Relaxed crystal structures

Gd4Ga2O9 (P21/c), relaxed in HSE06:
{"group": "P2_1/c", "cell": {"a": 7.512, "b": 10.699, "c": 11.429, "beta": 108.25}, "sites": [["Gd", "4e", 0.084, 0.1168, 0.4102], ["Gd", "4e", 0.2351, 0.6126, 0.7178], ["Gd", "4e", 0.2747, 0.0967, 0.8007], ["Gd", "4e", 0.4078, 0.6299, 0.0599], ["Ga", "4e", 0.0869, 0.6779, 0.3874], ["Ga", "4e", 0.4506, 0.1731, 0.1222], ["O", "4e", 0.0249, 0.5223, 0.3227], ["O", "4e", 0.0332, 0.2291, 0.7489], ["O", "4e", 0.1158, 0.7363, 0.5421], ["O", "4e", 0.1879, 0.0042, 0.6043], ["O", "4e", 0.3166, 0.2351, 0.9729], ["O", "4e", 0.3205, 0.7342, 0.3855], ["O", "4e", 0.334, 0.0026, 0.3928], ["O", "4e", 0.4365, 0.0064, 0.1453], ["O", "4e", 0.4786, 0.2417, 0.7677]]}

Gd2SiO5 (Pnma), relaxed in r2SCAN:
{"group": "Pnma", "cell": {"a": 10.294, "b": 3.723, "c": 10.759}, "sites": [["Gd", "4c", 0.0956, 0.25, 0.2131], ["Gd", "4c", 0.1397, 0.25, 0.5534], ["Si", "4c", 0.1864, 0.25, 0.8702], ["O", "4c", 0.4889, 0.25, 0.1045], ["O", "4c", 0.2228, 0.25, 0.0222], ["O", "4c", 0.2714, 0.25, 0.7357], ["O", "4c", 0.5316, 0.25, 0.6601], ["O", "4c", 0.2753, 0.25, 0.3727]]}
